Relaxed structures from a DFT study of the Σ27 (115)[1-10] symmetric tilt grain boundary in rock-salt TiC

They can include metastable forms and reference structures, such as a clean host or a free molecule. Learned potentials proposed many of the starting structures, and made any amorphous part.

One form of the boundary (30 C and 30 Ti atoms), relaxed in r2SCAN:
60
Lattice="3.0601 0 0 1.53 7.9503 0 0 0 25.8127" pbc="T T T"
C 1.53 4.462 0.27
Ti 3.06 5.921 0.669
C 1.53 7.398 1.079
Ti 1.53 0.934 1.457
C 3.06 2.409 1.92
Ti 1.53 3.873 2.37
C 3.06 5.337 2.828
Ti 1.53 6.826 3.088
C 1.53 0.362 3.517
Ti 3.06 1.815 3.897
C 1.53 3.278 4.479
Ti 3.06 4.826 4.881
C 1.53 6.267 5.316
Ti 3.06 7.648 5.44
C 1.53 2.522 5.641
Ti 3.06 1.63 7.028
C 1.53 0.226 7.405
Ti 1.53 6.628 7.788
C 3.06 5.204 8.13
Ti 1.53 3.828 8.676
C 3.06 2.328 8.945
Ti 1.53 0.825 9.454
C 1.53 7.299 9.822
Ti 3.06 5.859 10.287
C 1.53 4.361 10.652
Ti 3.06 2.902 11.115
C 1.53 1.435 11.503
Ti 1.53 7.913 11.911
C 3.06 6.425 12.316
Ti 1.53 4.954 12.765
C 3.06 3.488 13.176
Ti 1.53 2.029 13.575
C 3.06 0.552 13.986
Ti 3.06 7.017 14.363
C 1.53 5.541 14.827
Ti 3.06 4.077 15.277
C 1.53 2.613 15.734
Ti 3.06 1.124 15.995
C 3.06 7.588 16.423
Ti 1.53 6.135 16.803
C 3.06 4.672 17.386
Ti 1.53 3.124 17.788
C 3.06 1.683 18.223
Ti 1.53 0.303 18.347
C 3.06 5.428 18.547
Ti 1.53 6.32 19.935
C 3.06 7.724 20.311
Ti 3.06 1.322 20.694
C 1.53 2.747 21.037
Ti 3.06 4.123 21.582
C 1.53 5.623 21.852
Ti 3.06 7.125 22.361
C 3.06 0.652 22.728
Ti 1.53 2.091 23.193
C 3.06 3.589 23.558
Ti 1.53 5.048 24.022
C 3.06 6.515 24.409
Ti 3.06 0.038 24.817
C 1.53 1.526 25.223
Ti 3.06 2.996 25.671

One form of the boundary (32 C and 32 Ti atoms), relaxed in r2SCAN:
64
Lattice="3.0601 0 0 1.53 7.9503 0 0 0 27.2319" pbc="T T T"
C 1.53 6.478 0.158
Ti 1.53 0 0.591
C 3.06 1.472 1.025
Ti 1.531 2.946 1.411
C 3.058 4.418 1.836
Ti 1.53 5.899 2.216
C 3.059 7.368 2.692
Ti 3.061 0.892 3.051
C 1.529 2.335 3.542
Ti 3.052 3.84 3.861
C 1.528 5.334 4.289
Ti 3.058 6.825 4.671
C 3.066 0.28 5.328
Ti 1.536 1.73 5.517
C 3.061 3.235 6.025
Ti 1.512 4.748 6.173
C 2.875 3.381 7.399
C 3.069 6.074 7.399
Ti 1.526 7.52 7.399
Ti 1.512 4.748 8.626
C 3.061 3.235 8.774
Ti 1.536 1.73 9.282
C 3.066 0.28 9.471
Ti 3.058 6.825 10.128
C 1.528 5.334 10.51
Ti 3.052 3.84 10.938
C 1.529 2.335 11.257
Ti 3.061 0.892 11.747
C 3.059 7.368 12.107
Ti 1.53 5.899 12.583
C 3.058 4.418 12.963
Ti 1.531 2.946 13.387
C 3.06 1.472 13.774
Ti 1.53 0 14.207
C 1.53 6.478 14.641
Ti 3.059 5.004 15.027
C 1.532 3.532 15.452
Ti 3.06 2.051 15.832
C 1.531 0.583 16.308
Ti 1.529 7.058 16.667
C 3.061 5.615 17.158
Ti 1.538 4.111 17.477
C 3.062 2.616 17.905
Ti 1.532 1.126 18.287
C 1.524 7.67 18.944
Ti 3.054 6.22 19.133
C 1.529 4.715 19.641
Ti 3.078 3.202 19.789
Ti 3.064 0.431 21.015
C 1.521 1.876 21.015
C 1.715 4.569 21.015
Ti 3.078 3.202 22.242
C 1.529 4.715 22.39
Ti 3.054 6.22 22.898
C 1.524 7.67 23.087
Ti 1.532 1.126 23.743
C 3.062 2.616 24.126
Ti 1.538 4.111 24.554
C 3.061 5.615 24.873
Ti 1.529 7.058 25.363
C 1.531 0.583 25.723
Ti 3.06 2.051 26.199
C 1.532 3.532 26.579
Ti 3.059 5.004 27.003

One form of the boundary (30 C and 30 Ti atoms), relaxed in r2SCAN:
60
Lattice="3.0601 0 0 1.53 7.9503 0 0 0 25.5759" pbc="T T T"
Ti 3.059 6.478 0.232
C 0 0 0.639
Ti 1.531 1.473 1.045
C 3.058 2.94 1.474
Ti 1.53 4.425 1.854
C 3.059 5.898 2.321
Ti 1.53 7.373 2.682
C 1.528 0.863 3.171
Ti 3.052 2.366 3.495
C 1.529 3.863 3.924
Ti 3.057 5.353 4.305
C 1.536 6.758 4.959
Ti 1.535 0.257 5.147
C 3.06 1.761 5.659
Ti 1.512 3.275 5.805
C 2.872 1.908 7.033
C 3.069 4.6 7.033
Ti 1.526 6.047 7.033
Ti 1.512 3.275 8.26
C 3.06 1.761 8.406
Ti 1.535 0.257 8.918
C 1.536 6.758 9.106
Ti 3.057 5.353 9.76
C 1.529 3.863 10.141
Ti 3.052 2.366 10.57
C 1.528 0.863 10.894
Ti 1.53 7.373 11.383
C 3.059 5.898 11.745
Ti 1.53 4.425 12.211
C 3.058 2.94 12.591
Ti 1.531 1.473 13.02
C 0 0 13.426
Ti 3.059 6.478 13.833
C 1.532 5.01 14.262
Ti 3.06 3.525 14.642
C 1.531 2.052 15.108
Ti 3.06 0.578 15.47
C 3.062 7.087 15.959
Ti 1.539 5.584 16.283
C 3.061 4.087 16.712
Ti 1.533 2.597 17.093
C 3.055 1.192 17.747
Ti 3.055 7.693 17.934
C 1.53 6.19 18.447
Ti 3.079 4.675 18.593
Ti 3.065 1.903 19.82
C 1.521 3.35 19.82
C 1.719 6.043 19.82
Ti 3.079 4.675 21.048
C 1.53 6.19 21.194
Ti 3.055 7.693 21.706
C 3.055 1.192 21.894
Ti 1.533 2.597 22.548
C 3.061 4.087 22.929
Ti 1.539 5.584 23.358
C 3.062 7.087 23.682
Ti 3.06 0.578 24.171
C 1.531 2.052 24.532
Ti 3.06 3.525 24.999
C 1.532 5.01 25.378

One form of the boundary (TiC), relaxed in r2SCAN:
{"group": "Cmc2_1", "cell": {"a": 3.06, "b": 15.901, "c": 23.656}, "sites": [["C", "4a", 0, 0.0247, 0.1623], ["C", "4a", 0, 0.0428, 0.7055], ["C", "4a", 0, 0.0849, 0.44], ["C", "4a", 0, 0.102, 0.9738], ["C", "4a", 0, 0.1584, 0.616], ["C", "4a", 0, 0.1721, 0.792], ["C", "4a", 0, 0.209, 0.1911], ["C", "4a", 0, 0.2675, 0.3996], ["C", "4a", 0, 0.2872, 0.0079], ["C", "4a", 0, 0.3418, 0.5767], ["C", "4a", 0, 0.3646, 0.818], ["C", "4a", 0, 0.4472, 0.7944], ["C", "4a", 0, 0.4529, 0.3704], ["C", "4a", 0, 0.4722, 0.0462], ["Ti", "4a", 0, 0.0425, 0.3595], ["Ti", "4a", 0, 0.0637, 0.0585], ["Ti", "4a", 0, 0.0838, 0.2445], ["Ti", "4a", 0, 0.1201, 0.5279], ["Ti", "4a", 0, 0.1376, 0.8844], ["Ti", "4a", 0, 0.2012, 0.702], ["Ti", "4a", 0, 0.2412, 0.3136], ["Ti", "4a", 0, 0.2526, 0.0939], ["Ti", "4a", 0, 0.3057, 0.4892], ["Ti", "4a", 0, 0.3225, 0.9229], ["Ti", "4a", 0, 0.3726, 0.6567], ["Ti", "4a", 0, 0.4229, 0.2756], ["Ti", "4a", 0, 0.4328, 0.1342], ["Ti", "4a", 0, 0.4907, 0.4583]]}

The cleaved cell (30 C and 30 Ti atoms, net moment 0.9 μB), relaxed in r2SCAN:
60
Lattice="3.0601 0 0 1.53 7.9503 0 0 0 38.8127" pbc="T T F"
Ti 3.062 1.549 7.254
C 1.532 0.241 7.477
Ti 1.532 6.692 8.056
C 3.062 5.263 8.325
Ti 1.532 3.85 8.845
C 3.062 2.322 9.107
Ti 1.532 0.843 9.669
C 1.532 7.315 10.016
Ti 3.062 5.858 10.495
C 1.532 4.365 10.837
Ti 3.062 2.912 11.305
C 1.532 1.438 11.68
Ti 1.532 7.913 12.122
C 3.062 6.43 12.51
Ti 1.532 4.957 12.964
C 3.062 3.491 13.365
Ti 1.532 2.031 13.77
C 3.062 0.556 14.176
Ti 3.062 7.019 14.566
C 1.532 5.541 15.018
Ti 3.062 4.079 15.468
C 1.532 2.616 15.924
Ti 3.062 1.126 16.191
C 3.062 7.59 16.613
Ti 1.532 6.139 16.999
C 3.062 4.676 17.589
Ti 1.532 3.118 17.975
C 3.062 1.684 18.417
Ti 1.532 0.299 18.541
C 3.062 5.453 18.737
Ti 1.532 6.329 20.131
C 3.062 7.734 20.506
Ti 3.062 1.329 20.882
C 1.532 2.757 21.23
Ti 3.062 4.132 21.771
C 1.532 5.634 22.051
Ti 3.062 7.137 22.555
C 3.062 0.662 22.923
Ti 1.532 2.097 23.379
C 3.062 3.603 23.753
Ti 1.532 5.063 24.201
C 3.062 6.526 24.605
Ti 3.062 0.054 25.014
C 1.532 1.539 25.421
Ti 3.062 2.996 25.834
C 1.532 4.472 26.29
Ti 3.062 5.967 26.659
C 1.532 7.41 27.092
Ti 1.532 0.939 27.477
C 3.062 2.441 27.945
Ti 1.532 3.914 28.267
C 3.062 5.33 28.85
Ti 1.532 6.841 29.13
C 1.532 0.36 29.536
Ti 3.062 1.803 29.893
Ti 3.062 4.927 30.865
C 1.532 3.189 30.962
C 1.532 6.378 31.344
Ti 3.062 7.792 31.508
C 1.532 1.997 31.559

The cleaved cell (30 C and 30 Ti atoms, net moment 0.9 μB), relaxed in r2SCAN:
60
Lattice="3.0601 0 0 1.53 7.9503 0 0 0 38.8127" pbc="T T F"
C 1.532 1.903 7.254
Ti 3.062 7.701 7.308
C 1.532 6.288 7.474
C 1.532 3.098 7.842
Ti 3.062 4.835 7.95
Ti 3.062 1.714 8.921
C 1.532 0.27 9.28
Ti 1.532 6.75 9.688
C 3.062 5.237 9.962
Ti 1.532 3.825 10.56
C 3.062 2.352 10.87
Ti 1.532 0.853 11.342
C 1.532 7.321 11.721
Ti 3.062 5.877 12.171
C 1.532 4.382 12.524
Ti 3.062 2.912 13.002
C 1.532 1.452 13.395
Ti 1.532 7.925 13.801
C 3.062 6.438 14.204
Ti 1.532 4.968 14.651
C 3.062 3.508 15.066
Ti 1.532 2.042 15.46
C 3.062 0.566 15.876
Ti 3.062 7.031 16.249
C 1.532 5.553 16.713
Ti 3.062 4.089 17.162
C 1.532 2.626 17.622
Ti 3.062 1.137 17.883
C 3.062 7.598 18.312
Ti 1.532 6.146 18.688
C 3.062 4.688 19.281
Ti 1.532 3.129 19.676
C 3.062 1.694 20.111
Ti 1.532 0.308 20.236
C 3.062 5.457 20.435
Ti 1.532 6.331 21.822
C 3.062 7.741 22.202
Ti 3.062 1.33 22.578
C 1.532 2.761 22.926
Ti 3.062 4.133 23.463
C 1.532 5.638 23.746
Ti 3.062 7.137 24.24
C 3.062 0.667 24.621
Ti 1.532 2.102 25.071
C 3.062 3.601 25.453
Ti 1.532 5.065 25.884
C 3.062 6.534 26.298
Ti 3.062 0.06 26.691
C 1.532 1.542 27.133
Ti 3.062 3.015 27.53
C 1.532 4.474 27.976
Ti 3.062 5.967 28.331
C 1.532 7.422 28.796
Ti 1.532 0.95 29.149
C 3.062 2.428 29.704
Ti 1.532 3.96 29.978
C 3.062 5.372 30.489
Ti 1.532 6.805 30.759
C 1.532 0.349 31.337
Ti 3.062 1.66 31.559
